Relaxed structures from a DFT study of interstitial Li in Ge (Fd-3m); at the measured lattice

They can include metastable forms, forms that only their symmetry keeps from distorting, and reference structures, such as a clean host or a free molecule. Many lattices were held, and may come from another functional. Learned potentials proposed many of the starting structures, and made any amorphous part.

A supercell with the defect (216 Ge and 1 Li atoms, charge +1), relaxed in r2SCAN:
217
Lattice="-16.9712 0.0001 0 -0.0001 16.9732 0 0 0 -16.9735" pbc="T T T"
Ge -16.253 0.7 -16.275
Ge -10.605 0.703 -16.268
Ge -4.963 0.694 -16.256
Ge -13.427 3.526 -16.274
Ge -7.783 3.534 -16.266
Ge -2.17 3.489 -16.312
Ge -16.214 6.415 -16.317
Ge -10.603 6.364 -16.267
Ge -4.959 6.375 -16.274
Ge -13.423 9.207 -16.26
Ge -7.782 9.196 -16.268
Ge -2.132 9.202 -16.274
Ge -16.264 12.027 -16.268
Ge -10.605 12.024 -16.267
Ge -4.954 12.025 -16.268
Ge -13.433 14.848 -16.269
Ge -7.782 14.848 -16.266
Ge -2.123 14.848 -16.267
Ge -12.013 2.121 -14.852
Ge -6.371 2.121 -14.851
Ge -0.706 2.098 -14.85
Ge -14.826 4.951 -14.854
Ge -9.192 4.951 -14.852
Ge -3.561 4.951 -14.851
Ge -12.015 7.779 -14.854
Ge -6.372 7.782 -14.851
Ge -0.708 7.804 -14.853
Ge -14.85 10.616 -14.854
Ge -9.194 10.61 -14.853
Ge -3.537 10.617 -14.852
Ge -12.019 13.437 -14.853
Ge -6.366 13.438 -14.852
Ge -0.707 13.438 -14.853
Ge -14.848 16.259 -14.853
Ge -9.191 16.264 -14.852
Ge -3.535 16.26 -14.851
Li -0.707 4.946 -14.847
Ge -13.422 0.692 -13.444
Ge -7.782 0.702 -13.433
Ge -2.13 0.7 -13.426
Ge -16.215 3.487 -13.386
Ge -10.604 3.533 -13.435
Ge -4.959 3.526 -13.426
Ge -13.43 6.373 -13.428
Ge -7.785 6.365 -13.434
Ge -2.172 6.413 -13.388
Ge -16.258 9.201 -13.429
Ge -10.608 9.194 -13.435
Ge -4.965 9.207 -13.443
Ge -13.434 12.023 -13.436
Ge -7.784 12.024 -13.437
Ge -2.124 12.027 -13.436
Ge -16.263 14.846 -13.436
Ge -10.604 14.846 -13.437
Ge -4.954 14.849 -13.434
Ge -14.808 2.079 -11.982
Ge -9.192 2.119 -12.02
Ge -3.542 2.115 -12.015
Ge -12.015 4.95 -12.024
Ge -6.373 4.951 -12.021
Ge -0.709 4.951 -11.998
Ge -14.846 7.785 -12.019
Ge -9.195 7.782 -12.021
Ge -3.579 7.82 -11.982
Ge -12.021 10.61 -12.023
Ge -6.373 10.616 -12.018
Ge -0.709 10.615 -12.024
Ge -14.847 13.436 -12.022
Ge -9.193 13.436 -12.021
Ge -3.538 13.438 -12.021
Ge -12.012 16.257 -12.019
Ge -6.366 16.264 -12.021
Ge -0.706 16.259 -12.023
Ge -16.273 0.692 -10.594
Ge -10.606 0.703 -10.605
Ge -4.957 0.699 -10.6
Ge -13.424 3.542 -10.595
Ge -7.783 3.532 -10.603
Ge -2.132 3.526 -10.599
Ge -16.257 6.373 -10.6
Ge -10.608 6.365 -10.605
Ge -4.966 6.356 -10.593
Ge -13.433 9.197 -10.604
Ge -7.784 9.195 -10.605
Ge -2.117 9.206 -10.595
Ge -16.264 12.023 -10.606
Ge -10.608 12.021 -10.607
Ge -4.954 12.024 -10.605
Ge -13.434 14.846 -10.606
Ge -7.781 14.848 -10.605
Ge -2.125 14.848 -10.604
Ge -12.014 2.117 -9.188
Ge -6.367 2.12 -9.191
Ge -0.707 2.121 -9.187
Ge -3.538 4.95 -9.186
Ge -14.85 4.95 -9.188
Ge -9.194 4.951 -9.193
Ge -12.02 7.781 -9.193
Ge -6.372 7.785 -9.187
Ge -0.709 7.779 -9.188
Ge -14.849 10.61 -9.194
Ge -9.194 10.61 -9.192
Ge -3.54 10.615 -9.187
Ge -12.019 13.436 -9.193
Ge -6.366 13.438 -9.192
Ge -0.707 13.437 -9.194
Ge -14.845 16.258 -9.188
Ge -9.192 16.264 -9.192
Ge -3.536 16.263 -9.191
Ge -13.435 0.703 -7.776
Ge -7.782 0.703 -7.776
Ge -2.125 0.702 -7.776
Ge -16.264 3.534 -7.775
Ge -10.606 3.534 -7.775
Ge -4.955 3.531 -7.775
Ge -13.434 6.365 -7.777
Ge -7.783 6.363 -7.775
Ge -2.124 6.364 -7.774
Ge -16.263 9.194 -7.778
Ge -10.608 9.193 -7.778
Ge -4.953 9.194 -7.775
Ge -13.436 12.022 -7.779
Ge -7.781 12.022 -7.777
Ge -2.123 12.024 -7.776
Ge -16.266 14.847 -7.776
Ge -10.608 14.849 -7.777
Ge -4.953 14.849 -7.777
Ge -14.847 2.12 -6.365
Ge -9.193 2.12 -6.365
Ge -3.537 2.119 -6.365
Ge -12.019 4.952 -6.366
Ge -6.366 4.951 -6.364
Ge -0.707 4.951 -6.366
Ge -14.847 7.782 -6.367
Ge -9.192 7.782 -6.366
Ge -3.537 7.782 -6.365
Ge -12.019 10.611 -6.368
Ge -6.365 10.611 -6.364
Ge -0.706 10.609 -6.367
Ge -14.847 13.438 -6.367
Ge -9.192 13.437 -6.366
Ge -3.537 13.437 -6.365
Ge -12.019 16.265 -6.365
Ge -6.366 16.264 -6.365
Ge -0.706 16.265 -6.365
Ge -16.263 0.704 -4.951
Ge -4.953 0.703 -4.952
Ge -13.433 3.533 -4.952
Ge -7.782 3.534 -4.952
Ge -2.123 3.534 -4.953
Ge -16.264 6.365 -4.955
Ge -10.604 6.364 -4.953
Ge -4.953 6.366 -4.951
Ge -13.434 9.195 -4.954
Ge -7.78 9.194 -4.95
Ge -2.124 9.195 -4.952
Ge -16.265 12.025 -4.954
Ge -10.607 12.022 -4.951
Ge -4.952 12.022 -4.95
Ge -13.435 14.85 -4.951
Ge -7.781 14.849 -4.95
Ge -2.123 14.847 -4.952
Ge -10.608 0.704 -4.95
Ge -12.018 2.122 -3.538
Ge -6.37 2.118 -3.543
Ge -0.706 2.123 -3.543
Ge -14.848 4.952 -3.545
Ge -9.191 4.952 -3.537
Ge -3.534 4.951 -3.542
Ge -12.012 7.785 -3.546
Ge -6.365 7.781 -3.538
Ge -0.706 7.78 -3.544
Ge -14.844 10.617 -3.546
Ge -9.191 10.611 -3.539
Ge -3.535 10.611 -3.539
Ge -12.018 13.439 -3.54
Ge -6.365 13.437 -3.539
Ge -0.706 13.438 -3.539
Ge -14.848 16.265 -3.539
Ge -9.193 16.265 -3.538
Ge -3.539 16.26 -3.543
Ge -13.431 0.701 -2.126
Ge -7.781 0.704 -2.123
Ge -2.114 0.694 -2.133
Ge -16.255 3.527 -2.128
Ge -10.605 3.533 -2.123
Ge -4.963 3.543 -2.133
Ge -13.422 6.357 -2.136
Ge -7.78 6.367 -2.123
Ge -2.131 6.375 -2.127
Ge -16.272 9.207 -2.135
Ge -10.604 9.195 -2.124
Ge -4.956 9.199 -2.126
Ge -13.434 12.025 -2.124
Ge -7.78 12.023 -2.123
Ge -2.125 12.025 -2.124
Ge -16.263 14.849 -2.124
Ge -10.607 14.849 -2.123
Ge -4.953 14.849 -2.123
Ge -14.807 7.822 -0.752
Ge -14.842 2.117 -0.714
Ge -9.192 2.12 -0.709
Ge -3.575 2.082 -0.746
Ge -12.013 4.951 -0.709
Ge -6.37 4.951 -0.707
Ge -0.705 4.952 -0.731
Ge -9.192 7.782 -0.71
Ge -3.541 7.787 -0.713
Ge -12.013 10.616 -0.714
Ge -6.366 10.612 -0.709
Ge -0.706 10.617 -0.709
Ge -14.847 13.439 -0.711
Ge -9.191 13.438 -0.71
Ge -3.537 13.438 -0.71
Ge -12.018 16.264 -0.709
Ge -6.369 16.26 -0.712
Ge -0.705 16.261 -0.708
